Relaxed structures: Pm-3m KTaO3(110) on P63/mmc AgAlO2(10-10)

3 cells of KTaO3(110) on 2 of AgAlO2(10-10), with [1-10] along [1-210]; the film is strained by +2.3% and +1.9% in the plane and −1.2% along its normal. The learned potential PET-MAD placed the film on the substrate, for up to three pairs of terminations. DFT then relaxed up to 6 Å on each side of the interface, with the rest of the substrate held and the rest of the film rigid, and the same atoms of each slab alone.

The interface (32 Ag, 32 Al, 21 K, 127 O and 21 Ta atoms), relaxed in r2SCAN+rVV10:
233
Lattice="5.7384 0 0 0 12.2236 0 0 0 53.76" pbc="T T F"
Ag 0.002 3.053 6.955
Ag 2.872 3.053 6.955
O 2.868 0.948 7.136
O 5.737 0.948 7.136
O 2.867 5.158 7.136
O 5.737 5.158 7.136
Al 1.434 0.211 7.973
Al 4.303 0.211 7.973
Al 1.434 5.895 7.973
Al 4.303 5.895 7.973
O 2.868 7.041 8.675
O 5.737 7.041 8.675
Ag 0.001 9.167 8.677
Ag 2.87 9.167 8.677
O 2.868 11.29 8.676
O 5.737 11.29 8.676
Ag 1.435 3.055 9.553
Ag 4.304 3.055 9.553
O 1.435 0.957 9.662
O 4.304 0.957 9.662
O 1.434 5.152 9.662
O 4.303 5.152 9.662
Al 0 6.134 10.425
Al 2.869 6.134 10.425
Al 0 12.2 10.426
Al 2.869 12.2 10.426
O 1.435 7.079 11.241
O 4.304 7.079 11.241
Ag 1.436 9.167 11.212
Ag 4.305 9.167 11.212
O 1.434 11.254 11.242
O 4.303 11.254 11.242
O 0 0.942 12.083
O 2.869 0.942 12.083
Ag 0.001 3.056 12.059
Ag 2.87 3.056 12.059
O 0 5.169 12.083
O 2.869 5.169 12.083
Al 1.435 0 12.904
Al 4.304 0 12.904
Al 1.435 6.112 12.904
Al 4.304 6.112 12.904
O 0 7.065 13.732
O 2.869 7.065 13.732
Ag 0 9.168 13.732
Ag 2.869 9.168 13.732
O 0 11.27 13.732
O 2.869 11.27 13.732
O 1.435 0.954 14.56
O 4.304 0.954 14.56
Ag 1.435 3.056 14.56
Ag 4.304 3.056 14.56
O 1.435 5.158 14.56
O 4.304 5.158 14.56
Al 0 0 15.389
Al 2.869 0 15.389
Al 0 6.112 15.389
Al 2.869 6.112 15.389
O 1.435 7.065 16.217
O 4.304 7.065 16.217
Ag 1.435 9.168 16.217
Ag 4.304 9.168 16.217
O 1.435 11.27 16.217
O 4.304 11.27 16.217
O 0 0.954 17.045
O 2.869 0.954 17.045
Ag 0 3.056 17.045
Ag 2.869 3.056 17.045
O 0 5.158 17.045
O 2.869 5.158 17.045
Al 1.435 0 17.873
Al 4.304 0 17.873
Al 1.435 6.112 17.873
Al 4.304 6.112 17.873
O 0 7.065 18.702
O 2.869 7.065 18.702
Ag 0 9.168 18.702
Ag 2.869 9.168 18.702
O 0 11.27 18.702
O 2.869 11.27 18.702
O 1.435 0.954 19.53
O 4.304 0.954 19.53
Ag 1.435 3.056 19.53
Ag 4.304 3.056 19.53
O 1.435 5.158 19.53
O 4.304 5.158 19.53
Al 0 0 20.358
Al 2.869 0 20.358
Al 0 6.112 20.358
Al 2.869 6.112 20.358
Ag 4.309 9.167 21.149
O 1.427 7.056 21.187
O 4.308 7.057 21.183
Ag 1.425 9.168 21.161
O 1.427 11.278 21.185
O 4.309 11.277 21.18
O 2.872 0.966 22.024
O 5.734 0.969 22.025
O 2.869 5.147 22.028
O 5.732 5.144 22.028
Ag 2.872 3.056 22.052
Ag 5.733 3.056 22.059
Al 1.413 0.025 22.849
Al 4.321 0.018 22.845
Al 4.318 6.093 22.849
Al 1.41 6.087 22.852
O 2.869 7.077 23.575
Ag 2.888 9.167 23.565
Ag 5.708 9.168 23.615
O 2.873 11.256 23.566
O 5.726 7.042 23.687
O 5.729 11.293 23.679
O 4.278 0.941 24.607
O 1.452 0.97 24.552
Ag 1.444 3.054 24.585
Ag 4.292 3.054 24.642
O 1.447 5.14 24.56
O 4.273 5.168 24.611
Al 2.861 6.314 25.213
Al 2.868 12.018 25.203
Al 5.731 6.141 25.475
Al 0 12.191 25.473
Ag 1.462 9.163 25.887
O 1.475 7.03 26.101
O 4.244 11.236 26.139
O 1.482 11.294 26.078
O 4.237 7.093 26.151
Ag 4.294 9.166 26.216
O 0.003 1.059 27.127
O 5.715 5.05 27.143
O 1.149 9.211 28.075
K 2.283 3.182 28.276
K 2.479 7.164 28.488
K 2.465 11.324 28.463
Ta 5.317 1.15 28.902
Ta 5.31 5.267 28.912
O 5.172 3.064 28.95
O 5.224 7.169 29.003
O 5.192 11.237 29.015
Ta 5.419 9.326 29.053
O 3.689 1.056 30.031
O 3.676 5.1 30.002
O 1.051 1.082 30.076
O 1.037 5.082 30.08
O 3.526 9.177 30.062
O 0.688 9.24 30.628
Ta 2.451 1.18 31.551
O 2.417 3.08 31.575
K 5.3 3.149 31.598
Ta 2.442 5.242 31.554
O 2.396 7.12 31.584
Ta 2.436 9.356 31.589
O 2.409 11.265 31.606
K 5.27 7.192 31.671
K 5.283 11.35 31.66
O 0.962 1.091 32.924
O 3.87 1.092 32.922
O 0.964 5.127 32.923
O 3.873 5.133 32.912
O 3.888 9.223 32.929
O 1.041 9.21 33.106
Ta 5.308 1.083 34.355
K 2.439 3.12 34.355
O 5.308 3.12 34.355
Ta 5.308 5.157 34.355
K 2.439 7.194 34.355
O 5.308 7.194 34.355
Ta 5.308 9.232 34.355
K 2.439 11.269 34.355
O 5.308 11.269 34.355
O 1.004 1.083 35.746
O 3.873 1.083 35.746
O 1.004 5.157 35.746
O 3.873 5.157 35.746
O 1.004 9.232 35.746
O 3.873 9.232 35.746
Ta 2.439 1.083 37.136
O 2.439 3.12 37.136
K 5.308 3.12 37.136
Ta 2.439 5.157 37.136
O 2.439 7.194 37.136
K 5.308 7.194 37.136
Ta 2.439 9.232 37.136
O 2.439 11.269 37.136
K 5.308 11.269 37.136
O 1.004 1.083 38.527
O 3.873 1.083 38.527
O 1.004 5.157 38.527
O 3.873 5.157 38.527
O 1.004 9.232 38.527
O 3.873 9.232 38.527
Ta 5.308 1.083 39.918
K 2.439 3.12 39.918
O 5.308 3.12 39.918
Ta 5.308 5.157 39.918
K 2.439 7.194 39.918
O 5.308 7.194 39.918
Ta 5.308 9.232 39.918
K 2.439 11.269 39.918
O 5.308 11.269 39.918
O 1.004 1.083 41.309
O 3.873 1.083 41.309
O 1.004 5.157 41.309
O 3.873 5.157 41.309
O 1.004 9.232 41.309
O 3.873 9.232 41.309
K 5.31 3.105 42.643
K 5.31 7.18 42.643
K 5.31 11.254 42.643
Ta 2.482 0.96 42.706
O 2.439 3.143 42.676
Ta 2.482 5.035 42.706
O 2.439 7.218 42.676
Ta 2.482 9.109 42.706
O 2.439 11.292 42.676
O 0.876 1.102 43.966
O 0.876 5.176 43.966
O 0.876 9.251 43.966
O 3.577 1.079 44.277
O 3.577 5.153 44.277
O 3.577 9.228 44.277
Ta 5.378 1.151 45.336
Ta 5.378 5.225 45.336
Ta 5.378 9.3 45.336
O 5.098 3.119 45.384
O 5.098 7.193 45.384
O 5.098 11.268 45.384
K 2.301 3.138 45.987
K 2.301 7.213 45.987
K 2.301 11.287 45.987
O 0.674 1.075 46.79
O 0.674 5.149 46.79
O 0.674 9.224 46.79

The strained slab of Pm-3m KTaO3(110) alone (21 K, 63 O and 21 Ta atoms), relaxed in r2SCAN+rVV10:
105
Lattice="5.7384 0 0 0 12.2236 0 0 0 33.6" pbc="T T F"
O 0.548 1.057 7.159
O 0.549 5.13 7.159
O 0.561 9.205 7.165
K 2.224 11.288 7.949
K 2.222 3.138 7.953
K 2.226 7.21 7.962
Ta 5.309 1.127 8.647
O 5.043 3.096 8.624
Ta 5.309 5.202 8.647
O 5.042 7.171 8.622
Ta 5.312 9.276 8.647
O 5.042 11.244 8.621
O 3.479 1.05 9.622
O 3.478 5.126 9.622
O 3.479 9.2 9.623
O 0.818 1.073 10.011
O 0.818 5.15 10.011
O 0.816 9.223 10.014
Ta 2.447 1.191 11.232
Ta 2.447 5.266 11.232
Ta 2.447 9.341 11.233
O 2.4 3.088 11.272
K 5.293 3.148 11.323
O 2.401 7.162 11.272
K 5.292 7.222 11.323
O 2.4 11.237 11.273
K 5.292 11.297 11.323
O 3.884 1.077 12.571
O 3.884 5.151 12.571
O 3.884 9.226 12.572
O 0.982 1.074 12.666
O 0.983 5.148 12.666
O 0.983 9.222 12.667
Ta 5.309 1.084 14.025
K 2.439 3.122 14.025
O 5.309 3.122 14.025
Ta 5.309 5.159 14.025
K 2.439 7.196 14.025
O 5.309 7.196 14.025
Ta 5.309 9.233 14.025
K 2.439 11.271 14.025
O 5.309 11.271 14.025
O 1.005 1.084 15.416
O 3.874 1.084 15.416
O 1.005 5.159 15.416
O 3.874 5.159 15.416
O 1.005 9.233 15.416
O 3.874 9.233 15.416
Ta 2.439 1.084 16.807
O 2.439 3.122 16.807
K 5.309 3.122 16.807
Ta 2.439 5.159 16.807
O 2.439 7.196 16.807
K 5.309 7.196 16.807
Ta 2.439 9.233 16.807
O 2.439 11.271 16.807
K 5.309 11.271 16.807
O 1.005 1.084 18.198
O 3.874 1.084 18.198
O 1.005 5.159 18.198
O 3.874 5.159 18.198
O 1.005 9.233 18.198
O 3.874 9.233 18.198
Ta 5.309 1.084 19.588
K 2.439 3.122 19.588
O 5.309 3.122 19.588
Ta 5.309 5.159 19.588
K 2.439 7.196 19.588
O 5.309 7.196 19.588
Ta 5.309 9.233 19.588
K 2.439 11.271 19.588
O 5.309 11.271 19.588
O 1.005 1.084 20.979
O 3.874 1.084 20.979
O 1.005 5.159 20.979
O 3.874 5.159 20.979
O 1.005 9.233 20.979
O 3.874 9.233 20.979
O 2.44 3.145 22.346
K 5.311 3.107 22.314
O 2.44 7.219 22.346
K 5.311 7.182 22.314
O 2.44 11.294 22.346
K 5.311 11.256 22.314
Ta 2.482 0.962 22.376
Ta 2.482 5.037 22.376
Ta 2.482 9.111 22.376
O 0.877 1.104 23.637
O 0.877 5.178 23.637
O 0.877 9.253 23.637
O 3.577 1.08 23.947
O 3.577 5.155 23.947
O 3.577 9.229 23.947
Ta 5.378 1.153 25.006
Ta 5.378 5.227 25.006
Ta 5.378 9.302 25.006
O 5.098 3.121 25.054
O 5.098 7.195 25.054
O 5.098 11.27 25.054
K 2.301 3.14 25.657
K 2.301 7.214 25.657
K 2.301 11.289 25.657
O 0.674 1.077 26.461
O 0.674 5.151 26.461
O 0.674 9.226 26.461
